Relaxed structures: I-42d AgInS2(110) on I-42d CuGaSe2(110)

1 cell of AgInS2(110) on 1 of CuGaSe2(110), with [1-11] along [1-11]; the film is strained by −1.7% and −4.8% in the plane and +3.5% along its normal. The learned potential PET-MAD placed the film on the substrate, for up to three pairs of terminations. DFT then relaxed up to 6 Å on each side of the interface, with the rest of the substrate held and the rest of the film rigid, and the same atoms of each slab alone.

The interface (11 Ag, 12 Cu, 12 Ga, 11 In, 22 S and 24 Se atoms), relaxed in r2SCAN+rVV10:
92
Lattice="6.7912 0 0 -2.1829 6.4309 0 0 0 60.48" pbc="T T F"
Se 3.39 2.473 7.176
Se -1.146 5.7 7.518
Ga 3.076 0.388 8.096
Cu 5.298 3.41 8.122
Cu 2.5 3.028 9.318
Ga 6.724 0.004 9.515
Se 0.098 2.423 9.531
Se 2.306 5.522 9.526
Se 3.437 2.401 11.462
Ga -1.067 3.226 11.486
Se -1.071 5.647 11.506
Cu 1.205 6.423 11.471
Se 2.343 5.639 13.449
Cu 0 0 13.465
Se 0.021 2.399 13.48
Ga 2.304 3.215 13.465
Ga 3.396 0 15.443
Cu -1.091 3.215 15.443
Se -1.07 5.615 15.427
Se 3.435 2.424 15.458
Ga 0 0 17.42
Se 0.039 2.424 17.405
Cu 2.304 3.215 17.42
Se 2.326 5.615 17.436
Cu 3.396 0 19.398
Se 3.417 2.399 19.383
Ga -1.091 3.215 19.398
Se -1.052 5.639 19.414
Cu 0 0 21.376
Se 0.021 2.399 21.392
Ga 2.304 3.215 21.376
Se 2.343 5.639 21.361
Se -1.07 5.615 23.339
Ga 3.396 0 23.354
Se 3.435 2.424 23.369
Cu -1.091 3.215 23.354
Se 0.045 2.422 25.301
Cu 2.31 3.205 25.337
Se 2.333 5.603 25.332
Ga -2.178 6.429 25.338
Se 3.431 2.388 27.291
Ga -1.081 3.213 27.292
Se -1.051 5.635 27.341
Cu 1.205 6.424 27.268
Se 0.05 2.38 29.249
Se 2.363 5.621 29.205
Ga 2.31 3.214 29.272
Cu -2.163 6.402 29.331
S 3.293 2.514 31.201
In 3.31 0.05 31.307
S -1.242 5.811 31.313
Ag -1.101 3.307 31.409
In 6.692 0.093 33.446
Ag 2.359 3.241 33.401
S 2.172 5.774 33.422
S -0.085 2.543 33.558
S -1.226 5.765 35.54
Ag 3.386 0.044 35.629
In 5.626 3.314 35.626
S 3.289 2.573 35.656
S -0.099 2.564 37.707
Ag -0.001 0.04 37.766
In 2.239 3.303 37.759
S 2.185 5.754 37.813
In 3.333 0.087 39.911
S 3.273 2.539 39.856
Ag -1.098 3.254 39.912
S -1.188 5.778 39.966
S 2.206 5.78 42.008
In 6.726 0.087 42.06
S -0.119 2.538 42.114
Ag 2.304 3.256 42.067
Ag 3.389 0.038 44.213
In 5.637 3.302 44.212
S -1.214 5.754 44.158
S 3.3 2.562 44.267
S -0.099 2.564 46.309
Ag -0.001 0.04 46.368
In 2.239 3.303 46.361
S 2.185 5.754 46.416
In 3.297 0.082 48.486
S 3.203 2.541 48.522
Ag 5.624 3.269 48.453
S -1.224 5.803 48.578
S 2.271 5.64 50.475
In 6.696 0.223 50.655
S -0.072 2.67 50.656
Ag 2.477 3.103 50.977
Ag 3.119 0.394 52.138
In 5.117 3.512 52.294
S -1.335 5.861 52.774
S 3.237 2.524 53.306

The strained slab of I-42d AgInS2(110) alone (11 Ag, 11 In and 22 S atoms), relaxed in r2SCAN+rVV10:
44
Lattice="6.7912 0 0 -2.1829 6.4309 0 0 0 35.84" pbc="T T F"
S 3.324 2.58 6.666
S -1.332 5.858 7.232
In 2.969 0.501 7.707
Ag 5.278 3.397 7.861
Ag 2.476 3.157 8.96
In 6.592 0.068 9.349
S 2.097 5.695 9.356
S 0.039 2.516 9.524
S -1.231 5.777 11.419
S 3.27 2.656 11.456
In 5.632 3.337 11.512
Ag 3.359 0.141 11.559
Ag 0.006 0.034 13.634
S -0.091 2.559 13.575
In 2.246 3.297 13.627
S 2.192 5.748 13.682
S 3.28 2.533 15.725
In 3.34 0.081 15.779
Ag -1.091 3.248 15.78
S -1.181 5.772 15.835
In 6.733 0.081 17.928
Ag 2.311 3.25 17.935
S 2.213 5.774 17.876
S -0.112 2.533 17.983
S -1.207 5.749 20.026
Ag 3.396 0.033 20.081
S 3.307 2.557 20.136
In 5.644 3.297 20.08
Ag 0.006 0.034 22.236
S -0.091 2.559 22.177
In 2.246 3.297 22.23
S 2.192 5.748 22.284
Ag 5.631 3.263 24.321
In 3.304 0.076 24.354
S 3.21 2.535 24.39
S -1.217 5.798 24.447
S 2.278 5.635 26.343
In 6.703 0.217 26.523
S -0.065 2.665 26.524
Ag 2.485 3.097 26.845
Ag 3.127 0.388 28.006
In 5.124 3.506 28.162
S -1.328 5.855 28.642
S 3.244 2.518 29.174
